Relaxed structures: CoAl(110) on TiC(001) (rock salt structure)

The metal film is strained to fit the substrate, and the learned potential PET-MAD placed it. DFT then relaxed the substrate's upper half and the film's two nearest planes, with the rest of the film rigid.

The substrate's slab alone (24 C and 24 Ti atoms), relaxed in r2SCAN+rVV10:
48
Lattice="3.0553 6.1106 0 -6.1106 6.1106 0 0 0 25.6437" pbc="T T F"
C -1.527 1.527 5.5
C -4.583 4.582 5.5
C -1.527 4.582 5.5
C 1.528 4.582 5.5
C -4.583 7.637 5.5
C -1.527 7.637 5.5
Ti 0 0 5.599
Ti -3.055 3.055 5.599
Ti 0 3.055 5.599
Ti -3.055 6.11 5.599
Ti 0 6.11 5.599
Ti -3.055 9.166 5.599
C 0 0 7.687
Ti -1.528 1.528 7.687
C -3.055 3.055 7.687
C 0 3.055 7.687
Ti -4.583 4.583 7.687
Ti -1.528 4.583 7.687
Ti 1.528 4.583 7.687
C -3.055 6.111 7.687
C 0 6.111 7.687
Ti -4.583 7.638 7.687
Ti -1.528 7.638 7.687
C -3.055 9.166 7.687
Ti 0 0 9.826
C -1.528 1.528 9.841
Ti -3.055 3.055 9.826
Ti 0 3.055 9.826
C -4.583 4.583 9.841
C -1.528 4.583 9.841
C 1.528 4.583 9.841
Ti -3.055 6.111 9.826
Ti 0 6.111 9.826
C -4.583 7.638 9.841
C -1.528 7.638 9.841
Ti -3.055 9.166 9.826
Ti -1.528 1.528 11.924
Ti -4.583 4.583 11.924
Ti -1.528 4.583 11.924
Ti 1.528 4.583 11.924
Ti -4.583 7.639 11.924
Ti -1.528 7.639 11.924
C 0 0.001 12.029
C -3.056 3.056 12.029
C 0 3.056 12.029
C -3.056 6.111 12.029
C 0 6.111 12.029
C -3.056 9.166 12.029

The strained film alone (20 Al and 20 Co atoms), relaxed in r2SCAN+rVV10:
40
Lattice="3.0553 6.1106 0 -6.1106 6.1106 0 0 0 25.6437" pbc="T T F"
Al -0.749 2.583 14.194
Al 1.695 3.806 14.194
Al -5.027 5.028 14.194
Al -2.583 6.25 14.194
Al -0.138 7.472 14.194
Co -2.888 3.804 14.352
Co -0.444 5.026 14.352
Co 2 6.248 14.352
Co -4.721 7.47 14.352
Co -2.277 8.692 14.352
Al 0.166 0.748 16.267
Co 0.472 3.193 16.298
Al -1.667 4.415 16.267
Co -3.805 5.637 16.298
Al 0.777 5.637 16.267
Co -1.361 6.859 16.298
Al -3.5 8.081 16.267
Co 1.083 8.081 16.298
Al -1.056 9.303 16.267
Co -3.194 10.525 16.298
Al -0.751 2.581 18.269
Co -2.889 3.803 18.269
Al 1.694 3.803 18.269
Co -0.445 5.025 18.269
Al -2.584 6.247 18.269
Co 1.999 6.247 18.269
Co -4.723 7.47 18.269
Al -0.139 7.47 18.269
Co -2.278 8.692 18.269
Al -1.973 11.136 18.269
Al 0.166 0.748 20.261
Co 0.472 3.192 20.261
Al -1.667 4.414 20.261
Co -3.806 5.636 20.261
Al 0.777 5.636 20.261
Co -1.362 6.859 20.261
Al -3.5 8.081 20.261
Co 1.083 8.081 20.261
Al -1.056 9.303 20.261
Co -3.195 10.525 20.261
